Relaxed crystal structures

LuAgSn2 (P4/mmm), relaxed in r2SCAN:
{"group": "P4/mmm", "cell": {"a": 4.591, "c": 4.299}, "sites": [["Lu", "1a", 0, 0, 0], ["Ag", "1c", 0.5, 0.5, 0], ["Sn", "2e", 0, 0.5, 0.5]]}

LuIn4 (Cmmm), relaxed in r2SCAN:
{"group": "Cmmm", "cell": {"a": 4.552, "b": 23.343, "c": 4.556}, "sites": [["Lu", "4i", 0, 0.0969, 0], ["In", "4j", 0, 0.4034, 0.5], ["In", "2b", 0.5, 0, 0], ["In", "2d", 0, 0, 0.5], ["In", "4i", 0, 0.3037, 0], ["In", "4j", 0, 0.2007, 0.5]]}

LuIn4 (C2/m), no spin, relaxed in r2SCAN:
{"group": "C2/m", "cell": {"a": 6.358, "b": 6.386, "c": 12.115, "beta": 97.76}, "sites": [["Lu", "4i", 0.0461, 0, 0.1891], ["In", "4e", 0.25, 0.25, 0], ["In", "4i", 0.4526, 0, 0.8066], ["In", "8j", 0.1557, 0.2505, 0.6111]]}

LuIn (P4/mmm), relaxed in r2SCAN:
{"group": "P4/mmm", "cell": {"a": 3.354, "c": 4.363}, "sites": [["Lu", "1a", 0, 0, 0], ["In", "1d", 0.5, 0.5, 0.5]]}

LuAuBi (P63/mmc), relaxed in r2SCAN:
{"group": "P6_3/mmc", "cell": {"a": 4.54, "c": 17.138}, "sites": [["Lu", "2a", 0, 0, 0], ["Lu", "2b", 0, 0, 0.25], ["Au", "4f", "1/3", "2/3", 0.1704], ["Bi", "4f", "1/3", "2/3", 0.6007]]}

Lu2RhAu3In2 (P-4m2), relaxed in r2SCAN:
{"group": "P-4m2", "cell": {"a": 4.788, "c": 6.81}, "sites": [["Rh", "1a", 0, 0, 0], ["Au", "1b", 0.5, 0.5, 0], ["Au", "1c", 0.5, 0.5, 0.5], ["Au", "1d", 0, 0, 0.5], ["Lu", "2g", 0, 0.5, 0.2443], ["In", "2g", 0, 0.5, 0.7585]]}

Lu4IrAu3 (Im-3m), relaxed in r2SCAN:
{"group": "Im-3m", "cell": {"a": 6.919}, "sites": [["Ir", "2a", 0, 0, 0], ["Au", "6b", 0, 0.5, 0.5], ["Lu", "8c", 0.25, 0.25, 0.25]]}

Lu4IrAu3 (Pmm2), no spin, relaxed in r2SCAN:
{"group": "Pmm2", "cell": {"a": 3.636, "b": 4.516, "c": 10.54}, "sites": [["Lu", "1a", 0, 0, 0.14], ["Lu", "1b", 0, 0.5, 0.8444], ["Lu", "1c", 0.5, 0, 0.6129], ["Lu", "1d", 0.5, 0.5, 0.349], ["Ir", "1a", 0, 0, 0.3992], ["Au", "1b", 0, 0.5, 0.5738], ["Au", "1c", 0.5, 0, 0.8954], ["Au", "1d", 0.5, 0.5, 0.0726]]}

Lu4IrAu3 (Pm), no spin, relaxed in r2SCAN:
{"group": "Pm", "cell": {"a": 6.926, "b": 4.527, "c": 5.529, "beta": 90.8}, "sites": [["Lu", "1a", 0.18, 0, 0.14], ["Lu", "1a", 0.6915, 0, 0.3674], ["Lu", "1b", 0.833, 0.5, 0.8486], ["Lu", "1b", 0.3049, 0.5, 0.6529], ["Ir", "1a", 0.0425, 0, 0.6611], ["Au", "1a", 0.5449, 0, 0.8496], ["Au", "1b", 0.9579, 0.5, 0.3428], ["Au", "1b", 0.4665, 0.5, 0.1638]]}

LaLu3IrAu3 (Pm), relaxed in r2SCAN:
{"group": "Pm", "cell": {"a": 7.167, "b": 4.548, "c": 5.654, "beta": 89.22}, "sites": [["Lu", "1a", 0.18, 0, 0.14], ["La", "1a", 0.6971, 0, 0.3736], ["Lu", "1b", 0.8449, 0.5, 0.8628], ["Lu", "1b", 0.3021, 0.5, 0.6636], ["Ir", "1a", 0.0501, 0, 0.6803], ["Au", "1a", 0.5413, 0, 0.8629], ["Au", "1b", 0.9823, 0.5, 0.3522], ["Au", "1b", 0.4456, 0.5, 0.1603]]}

La2Lu2IrAu3 (Pmm2), no spin, relaxed in r2SCAN:
{"group": "Pmm2", "cell": {"a": 3.813, "b": 4.673, "c": 10.888}, "sites": [["La", "1a", 0, 0, 0.122], ["La", "1b", 0, 0.5, 0.8081], ["Lu", "1c", 0.5, 0, 0.5684], ["Lu", "1d", 0.5, 0.5, 0.3278], ["Ir", "1a", 0, 0, 0.3727], ["Au", "1b", 0, 0.5, 0.5321], ["Au", "1c", 0.5, 0, 0.858], ["Au", "1d", 0.5, 0.5, 0.0486]]}

La2Lu2IrAu3 (Pm), relaxed in r2SCAN:
{"group": "Pm", "cell": {"a": 7.409, "b": 4.578, "c": 5.699, "beta": 90.21}, "sites": [["Lu", "1a", 0.18, 0, 0.14], ["La", "1a", 0.6879, 0, 0.3589], ["La", "1b", 0.8363, 0.5, 0.8442], ["Lu", "1b", 0.3011, 0.5, 0.6526], ["Ir", "1a", 0.0669, 0, 0.6692], ["Au", "1a", 0.5124, 0, 0.8459], ["Au", "1b", 0.9869, 0.5, 0.3412], ["Au", "1b", 0.4348, 0.5, 0.1593]]}
